Relaxed structures from a DFT study of an O vacancy near the interface of amorphous Al2O3 on monolayer MoS2

They can include metastable forms and reference structures, such as a clean host or a free molecule. Learned potentials proposed many of the starting structures, and made any amorphous part.

A reaction's end (Al60H9Mo16O93S32, charge +1), relaxed in HSE06+D3(BJ):
210
Lattice="12.6898 0 0 0 10.9897 0 0 0 19.6064" pbc="T T T"
S 0.418 1.735 1.626
S 3.616 1.724 1.564
S 6.783 1.721 1.562
S 9.955 1.72 1.569
S 2.017 4.465 1.589
S 5.195 4.465 1.565
S 8.368 4.466 1.56
S 11.549 4.468 1.562
S 0.442 7.214 1.555
S 3.619 7.203 1.564
S 6.78 7.21 1.569
S 9.947 7.22 1.562
S 2.037 9.954 1.581
S 5.204 9.956 1.565
S 8.367 9.958 1.565
S 11.516 9.959 1.58
Mo 2.033 0.81 3.104
Mo 5.199 0.802 3.1
Mo 8.365 0.801 3.1
Mo 11.532 0.795 3.118
Mo 0.432 3.57 3.136
Mo 3.614 3.55 3.111
Mo 6.784 3.551 3.104
Mo 9.958 3.562 3.102
Mo 2.027 6.304 3.104
Mo 5.198 6.29 3.109
Mo 8.368 6.293 3.1
Mo 11.543 6.303 3.089
Mo 0.424 9.04 3.099
Mo 3.626 9.031 3.103
Mo 6.787 9.044 3.107
Mo 9.948 9.046 3.114
S 3.62 1.713 4.633
S 6.782 1.719 4.641
S 9.95 1.728 4.63
S 5.2 4.459 4.647
S 8.37 4.465 4.643
S 11.53 4.5 4.636
S 0.433 7.213 4.638
S 3.614 7.208 4.647
S 6.786 7.21 4.643
S 9.957 7.209 4.635
S 2.022 9.947 4.603
S 5.201 9.961 4.642
S 8.365 9.964 4.65
S 11.539 9.955 4.649
S 0.439 1.719 4.652
S 2.032 4.483 4.653
H 2.063 10.686 6.593
H 8.32 7.017 6.8
H 8.819 1.505 6.944
H 3.24 2.324 7.312
O 11.411 3.381 7.278
O 2.28 2.657 7.352
O 2.27 10.944 7.502
H 11.307 6.184 7.713
O 8.517 6.91 7.739
O 10.753 8.918 7.658
O 12.325 0.595 7.841
O 9.319 1.449 7.757
O 4.74 2.068 7.782
O 0.877 8.826 7.905
Al 11.061 1.878 7.996
O 6.693 4.58 8.043
O 3.949 4.848 8.042
O 1.073 5.381 8.053
Al 1.29 1.365 8.212
Al 10.235 7.4 8.225
Al 12.221 4.437 8.349
Al 12.1 9.79 8.251
Al 5.319 3.611 8.41
Al 2.337 4.128 8.376
O 2.879 7.592 8.419
O 4.559 9.919 8.435
Al 1.111 7.145 8.458
Al 2.617 9.442 8.511
O 5.709 7.179 8.602
Al 5.192 0.646 8.692
Al 7.178 6.081 8.657
Al 4.116 6.418 8.805
O 6.848 1.094 9.145
O 0.516 2.907 9.139
Al 8.59 1.407 9.426
Al 5.546 8.762 9.388
O 2.216 1.161 9.704
O 10.68 1.918 9.751
O 10.151 7.138 9.927
O 11.574 4.679 9.953
O 0.225 7.26 9.971
O 12.067 9.921 10.038
O 2.719 3.866 10.072
O 5.298 3.418 10.202
O 2.156 9.701 10.248
O 9.323 10.962 10.177
O 6.881 9.366 10.279
O 7.629 6.194 10.359
O 4.817 0.617 10.465
O 3.809 6.165 10.537
Al 1.696 2.58 10.61
O 8.031 2.557 10.666
Al 11.074 0.229 10.776
Al 11.749 3.012 10.764
Al 11.546 6.279 10.772
Al 3.107 0.216 10.945
Al 6.221 1.924 10.87
O 4.634 8.598 10.882
Al 0.583 8.813 10.921
Al 4.07 4.466 11.131
Al 8.22 10.065 11.161
O 12.453 1.249 11.347
Al 8.979 7.114 11.366
Al 3.461 7.546 11.645
O 0.569 3.329 11.803
Al 6.873 5.613 11.829
Al 5.614 9.956 11.766
O 9.205 8.802 11.87
O 7.029 0.179 12.006
O 2.562 1.71 12.086
Al 8.829 3.099 12.105
O 10.565 3.417 12.096
O 10.249 6.14 12.107
O 1.781 7.89 12.079
O 5.35 4.979 12.325
O 12.586 5.705 12.254
O 12.091 8.425 12.324
O 3.909 10.412 12.396
O 10.597 10.81 12.499
O 5.862 2.285 12.626
O 2.912 4.373 12.614
O 7.718 4.303 12.706
Al 0.7 1.625 12.845
O 7.78 6.783 12.784
Al 1.027 4.462 13.103
Al 10.953 4.877 13.108
Al 0.485 7.158 13.128
Al 10.606 9.12 13.099
O 8.791 1.77 13.219
O 6.202 9.014 13.176
O 4.027 7.134 13.315
O 1.363 0.057 13.644
Al 7.062 1.238 13.63
Al 3.195 2.712 13.608
Al 10.312 1.053 13.696
Al 6.088 3.808 13.707
Al 3.104 10.825 13.84
Al 3.423 5.586 14.007
O 11.992 1.561 14.066
O 1.469 2.871 14.109
Al 8.128 5.697 14.136
O 1.6 5.891 14.112
Al 4.919 8.399 14.169
O 12.202 4.353 14.308
O 9.647 4.76 14.324
O 4.332 3.876 14.484
O 9.458 8.626 14.489
O 3.697 1.287 14.634
O 12.121 7.143 14.647
O 6.86 2.601 14.826
O 6.565 5.235 14.819
Al 7.498 9.134 14.767
O 11.695 9.741 14.815
O 6.947 10.887 14.798
O 3.647 9.498 14.883
Al 0.244 10.956 15.006
O 9.793 0.432 15.21
Al 12.589 2.829 15.381
O 6.034 8.245 15.494
Al 0.047 5.646 15.675
O 8.477 6.537 15.74
O 3.663 5.865 15.797
Al 10.117 7.138 15.777
Al 12.552 8.375 15.946
Al 10.028 9.804 16.021
Al 9.911 4.346 16.054
O 1.154 9.626 16.062
O 0.512 1.272 16.203
O 10.809 2.818 16.234
Al 4.421 4.327 16.257
Al 4.079 1.425 16.383
O 11.01 5.682 16.396
O 8.251 9.621 16.427
O 0.677 4.112 16.469
Al 2.868 9.519 16.463
Al 7.067 0.013 16.639
Al 7.021 2.739 16.588
Al 7.093 5.49 16.606
O 0.975 7.003 16.602
Al 9.854 1.393 16.678
O 10.924 8.368 16.74
O 3.356 2.998 16.799
O 8.338 4.114 16.79
O 5.73 1.299 16.864
O 8.161 1.427 17.133
O 5.908 4.072 17.055
Al 2.647 6.611 17.085
O 3.002 0.185 17.163
Al 5.573 8.071 17.181
O 3.635 8.144 17.281
O 10.578 10.98 17.466
Al 1.36 0.783 17.638
Al 1.977 3.812 17.599
O 6.315 6.642 17.665
O 5.959 9.772 17.691
H 11.347 10.826 18.042
O 2.645 5.276 18.167
H 5.46 10.202 18.388
O 1.525 2.348 18.53
O 0.355 10.77 18.598
H 0.657 10.146 19.253
H 1.011 2.346 19.354

A reaction's end (Al60H9Mo16O93S32, charge +1), relaxed in HSE06+D3(BJ):
210
Lattice="12.6898 0 0 0 10.9897 0 0 0 19.6064" pbc="T T T"
S 3.437 1.725 1.533
S 6.6 1.725 1.524
S 9.772 1.728 1.534
S 5.009 4.468 1.529
S 8.181 4.471 1.525
S 11.366 4.472 1.53
S 0.261 7.216 1.521
S 3.434 7.208 1.534
S 6.594 7.212 1.534
S 9.763 7.222 1.526
S 5.019 9.956 1.532
S 8.181 9.964 1.528
S 11.34 9.97 1.546
S 0.238 1.746 1.588
S 1.833 4.47 1.558
S 1.863 9.953 1.556
Mo 1.849 0.815 3.071
Mo 5.019 0.804 3.065
Mo 8.181 0.809 3.065
Mo 11.349 0.813 3.086
Mo 0.25 3.574 3.105
Mo 3.43 3.553 3.077
Mo 6.597 3.553 3.068
Mo 9.772 3.567 3.067
Mo 1.844 6.305 3.074
Mo 5.013 6.292 3.076
Mo 8.181 6.298 3.065
Mo 11.36 6.307 3.057
Mo 0.245 9.04 3.065
Mo 3.445 9.033 3.077
Mo 6.603 9.045 3.073
Mo 9.761 9.052 3.07
S 0.258 1.728 4.622
S 3.442 1.715 4.597
S 6.598 1.722 4.606
S 9.759 1.738 4.603
S 1.851 4.483 4.624
S 5.016 4.461 4.615
S 8.181 4.468 4.607
S 11.344 4.502 4.605
S 0.25 7.215 4.606
S 3.432 7.207 4.619
S 6.599 7.212 4.611
S 9.773 7.214 4.596
S 1.838 9.952 4.571
S 5.021 9.966 4.611
S 8.18 9.971 4.611
S 11.355 9.965 4.603
H 2.071 10.566 6.569
H 10.526 9.165 6.745
H 8.388 6.759 6.776
H 9.3 2.073 7.143
H 3.281 2.372 7.272
O 2.311 2.646 7.316
O 11.46 3.534 7.358
O 2.383 10.862 7.436
O 8.515 6.848 7.728
O 10.74 8.944 7.66
O 4.775 2.017 7.771
O 12.461 0.587 7.86
O 9.635 1.648 7.935
O 0.89 8.827 7.869
O 1.016 5.429 8.034
O 6.618 4.561 8.063
O 3.833 4.776 8.128
Al 11.876 5.036 8.069
Al 1.478 1.29 8.187
Al 10.313 7.178 8.183
Al 11.475 2.083 8.271
Al 12.21 9.842 8.289
Al 5.236 3.585 8.421
O 2.91 7.589 8.402
Al 2.126 4.047 8.471
Al 1.142 7.163 8.461
Al 2.725 9.42 8.516
O 4.628 9.882 8.467
O 5.697 7.133 8.632
Al 5.237 0.62 8.709
Al 7.16 6.046 8.666
Al 4.088 6.363 8.819
O 6.907 1.069 9.121
O 0.584 2.723 9.108
Al 8.62 1.406 9.4
Al 5.615 8.721 9.419
O 2.465 1.104 9.644
O 11.638 4.875 9.863
O 10.178 7.254 9.911
O 11.021 1.947 10.021
O 0.319 7.326 10.006
O 12.079 9.867 10.023
O 9.451 0.049 10.165
O 5.251 3.343 10.207
O 2.6 3.773 10.158
O 2.239 9.667 10.246
O 6.977 9.344 10.274
O 7.674 6.184 10.35
O 4.943 0.533 10.514
Al 1.625 2.341 10.629
O 8.085 2.576 10.639
O 3.767 6.136 10.554
Al 11.323 0.291 10.835
Al 11.766 3.373 10.758
Al 11.601 6.442 10.796
Al 6.268 1.92 10.872
O 4.728 8.556 10.923
Al 3.206 0.175 10.978
Al 0.675 8.863 10.955
Al 4.012 4.41 11.118
Al 8.326 10.114 11.112
O 0.31 0.854 11.369
Al 8.995 7.172 11.358
Al 3.514 7.532 11.668
O 0.511 3.214 11.825
Al 6.889 5.617 11.818
Al 5.709 9.955 11.775
O 9.257 8.853 11.883
O 7.137 0.174 12.011
O 2.677 1.675 12.134
Al 8.87 3.133 12.085
O 10.564 3.603 12.06
O 10.316 6.281 12.127
O 1.846 7.919 12.132
O 12.633 5.694 12.24
O 5.368 4.946 12.281
O 12.143 8.409 12.313
O 3.984 10.363 12.434
O 10.731 10.838 12.496
O 5.951 2.276 12.627
O 2.919 4.359 12.641
O 7.754 4.324 12.706
O 7.795 6.804 12.762
Al 0.824 1.523 12.909
Al 1.05 4.413 13.09
Al 10.989 4.99 13.129
Al 0.55 7.147 13.135
Al 10.664 9.126 13.086
O 8.889 1.806 13.206
O 6.266 9.022 13.208
O 4.08 7.115 13.34
Al 7.15 1.249 13.628
Al 3.252 2.702 13.621
Al 10.38 1.049 13.705
Al 6.136 3.811 13.694
O 1.478 0.029 13.79
Al 3.212 10.825 13.882
Al 3.444 5.574 14.02
O 12.057 1.551 14.056
O 1.519 2.849 14.121
Al 8.144 5.742 14.135
O 1.622 5.867 14.119
Al 4.967 8.394 14.182
O 12.23 4.351 14.3
O 9.685 4.848 14.33
O 4.385 3.876 14.482
O 9.518 8.631 14.489
O 12.164 7.134 14.641
O 3.79 1.297 14.663
O 6.932 2.616 14.822
O 6.592 5.25 14.814
Al 7.535 9.146 14.765
O 11.763 9.728 14.834
O 7.005 10.907 14.804
O 3.706 9.489 14.932
Al 0.307 10.931 15.081
O 9.837 0.418 15.2
Al 12.631 2.825 15.37
O 6.079 8.247 15.512
Al 0.097 5.637 15.665
O 8.49 6.574 15.748
O 3.683 5.846 15.815
Al 10.147 7.135 15.775
Al 9.954 4.354 16.042
Al 12.589 8.356 15.961
Al 10.07 9.794 16.023
O 0.534 1.281 16.235
O 10.839 2.818 16.202
O 1.18 9.617 16.174
Al 4.473 4.32 16.25
Al 4.129 1.43 16.415
O 11.052 5.684 16.399
O 8.294 9.626 16.429
O 0.718 4.105 16.463
Al 2.912 9.518 16.501
Al 7.114 0.02 16.644
Al 7.075 2.75 16.585
Al 7.131 5.504 16.606
O 1.014 6.992 16.602
Al 9.898 1.391 16.663
O 10.959 8.357 16.748
O 3.402 3.005 16.819
O 8.384 4.132 16.783
O 5.784 1.309 16.881
O 8.213 1.436 17.13
O 5.957 4.076 17.053
Al 2.682 6.604 17.106
O 3.038 0.194 17.192
Al 5.614 8.074 17.195
O 3.675 8.135 17.311
O 10.621 10.983 17.459
Al 2.011 3.817 17.605
Al 1.39 0.786 17.664
O 6.347 6.64 17.68
O 6.001 9.778 17.701
H 11.396 10.854 18.035
O 2.652 5.282 18.201
H 5.505 10.209 18.4
O 1.55 2.36 18.546
O 0.351 10.838 18.661
H 0.602 10.037 19.114
H 0.986 2.377 19.335
